Relaxed crystal structures

Cu3TaTeSe2S (Cm), relaxed in r2SCAN+rVV10:
{"group": "Cm", "cell": {"a": 7.957, "b": 8.001, "c": 5.662, "beta": 92.22}, "sites": [["Cu", "2a", 0, 0, 0], ["Cu", "4b", 0.2444, 0.2432, 0.4936], ["Ta", "2a", 0.9915, 0, 0.4985], ["Te", "2a", 0.7177, 0, 0.2173], ["Se", "4b", 0.4989, 0.2508, 0.7467], ["S", "2a", 0.2259, 0, 0.27]]}

KAg2TaS4 (I-42m), relaxed in r2SCAN+rVV10:
{"group": "I-42m", "cell": {"a": 6.759, "c": 8.504}, "sites": [["Ta", "2a", 0, 0, 0], ["K", "2b", 0, 0, 0.5], ["Ag", "4d", 0, 0.5, 0.25], ["S", "8i", 0.1963, 0.1963, 0.1527]]}

LiAg2TaS4 (I-42m), relaxed in r2SCAN+rVV10:
{"group": "I-42m", "cell": {"a": 6.033, "c": 9.394}, "sites": [["Ta", "2a", 0, 0, 0], ["Li", "2b", 0, 0, 0.5], ["Ag", "4c", 0, 0.5, 0], ["S", "8i", 0.2212, 0.2212, 0.1424]]}

Li3TaS4 (I-42m), relaxed in r2SCAN+rVV10:
{"group": "I-42m", "cell": {"a": 6.046, "c": 9.124}, "sites": [["Ta", "2a", 0, 0, 0], ["Li", "2b", 0, 0, 0.5], ["Li", "4c", 0, 0.5, 0], ["S", "8i", 0.228, 0.228, 0.1298]]}

NaAg2TaS4 (I-42m), relaxed in r2SCAN+rVV10:
{"group": "I-42m", "cell": {"a": 6.26, "c": 8.698}, "sites": [["Ta", "2a", 0, 0, 0], ["Na", "2b", 0, 0, 0.5], ["Ag", "4c", 0, 0.5, 0], ["S", "8i", 0.2129, 0.2129, 0.1516]]}

NaAu2TaS4 (I-42m), relaxed in r2SCAN+rVV10:
{"group": "I-42m", "cell": {"a": 6.03, "c": 9.476}, "sites": [["Ta", "2a", 0, 0, 0], ["Na", "2b", 0, 0, 0.5], ["Au", "4c", 0, 0.5, 0], ["S", "8i", 0.2169, 0.2169, 0.1462]]}

KAg2TaS4 (I-42m), relaxed in r2SCAN+rVV10:
{"group": "I-42m", "cell": {"a": 6.534, "c": 8.254}, "sites": [["Ta", "2a", 0, 0, 0], ["K", "2b", 0, 0, 0.5], ["Ag", "4c", 0, 0.5, 0], ["S", "8i", 0.203, 0.203, 0.1593]]}

NaLiAgTaS4 (I222), relaxed in r2SCAN+rVV10:
{"group": "I222", "cell": {"a": 6.277, "b": 6.365, "c": 8.415}, "sites": [["Ta", "2a", 0, 0, 0], ["Ag", "2b", 0.5, 0, 0], ["Na", "2c", 0, 0, 0.5], ["Li", "2d", 0, 0.5, 0], ["S", "8k", 0.208, 0.2199, 0.1488]]}

Ag3TaS4 (I-42m), relaxed in r2SCAN+rVV10:
{"group": "I-42m", "cell": {"a": 6.024, "c": 9.469}, "sites": [["Ta", "2a", 0, 0, 0], ["Ag", "2b", 0, 0, 0.5], ["Ag", "4c", 0, 0.5, 0], ["S", "8i", 0.2177, 0.2177, 0.1457]]}

NaAg2TaSe4 (I-42m), relaxed in r2SCAN+rVV10:
{"group": "I-42m", "cell": {"a": 6.303, "c": 9.954}, "sites": [["Ta", "2a", 0, 0, 0], ["Na", "2b", 0, 0, 0.5], ["Ag", "4c", 0, 0.5, 0], ["Se", "8i", 0.2172, 0.2172, 0.1472]]}

NaAg2TaS4 (Fmm2), relaxed in r2SCAN+rVV10:
{"group": "Fmm2", "cell": {"a": 8.29, "b": 9.14, "c": 9.313}, "sites": [["Na", "4a", 0, 0, 0], ["Ag", "8b", 0.25, 0.25, 0.1133], ["Ta", "4a", 0, 0, 0.5982], ["S", "8c", 0, 0.2042, 0.4546], ["S", "8d", 0.2262, 0, 0.7418]]}
